Tetragonal YPdGa2Al4 from first principles

The starting structure is a guess, made by putting other elements into another crystal's structure, and relaxing or resizing it with learned potentials.

Method
PBEsol: plane-wave DFT (our DFT code), gave the structure
MACE-MPA-0: machine-learned potential, relaxed for itself
SCAN+rVV10: meta-GGA DFT (VASP), relaxed for itself

Computing times, on virtual CPUs of a shared AMD EPYC server
Method | k-points | One run
PBEsol (our DFT code) | 9×9×5 | 25 s on 1 CPU
r2SCAN (our DFT code) | 9×9×5 | 45 s on 1 CPU
SCAN+rVV10 (VASP) | 9×9×5 | not given
HSE06 (our DFT code) | 7×7×4 | 41 s on 4 CPUs
HISS (our DFT code) | 7×7×4 | 42 s on 4 CPUs
MACE-MPA-0 | n/a | under 1 s on 1 CPU
One run is the wall time to compute the 8-atom cell from scratch, at fixed geometry with those k-points, plus any analysis of its bands, orbitals and charges, which differs between methods.

PBEsol: This metal's shear constants change too much with the k-mesh or smearing to give. The resistivity is only the part that phonons cause in a perfect, ordered crystal, by the Boltzmann equation with harmonic phonons and no thermal expansion. In tests, half of 74 compounds measured 1.1 to 2 times r2SCAN's value, or 1.2 to 2.1 times PBEsol's, in part from their defects. A quarter measured more, carbides often several times as much, and a few about a third less than was computed. The mean over directions is the inverse of the mean conductivity, and is near a polycrystal's value. SCAN+rVV10 is the meta-GGA SCAN with nonlocal correlation for dispersion forces.

Structure
The crystal is tetragonal, P4/mmm (No. 123), with a = 4.154 Å, c = 8.291 Å. Its sites are Al 4i (0, 1/2, 0.327); Ga 2h (1/2, 1/2, 0.143); Y 1a (0, 0, 0); Pd 1b (0, 0, 1/2).

Properties
Property | PBEsol | MACE-MPA-0 | SCAN+rVV10
Formation energy (eV/atom) | −0.556 | −0.534 | −0.660
Volume per atom (Å³) | 17.89 | 18.50 | 17.80
Resistivity from phonons at 300 K (mean over directions), in μΩ cm | 21.1 | n/a | n/a
Bulk modulus (GPa) | 98 | 92 | n/a

It has no band gap in PBEsol. It has none in HSE06 or HISS either.

Stability
At 0 K, PBEsol finds no imaginary vibration in a supercell of 144 atoms, though r2SCAN in our DFT code finds an imaginary vibration in a supercell of 576 atoms, which may only come from too few k-points.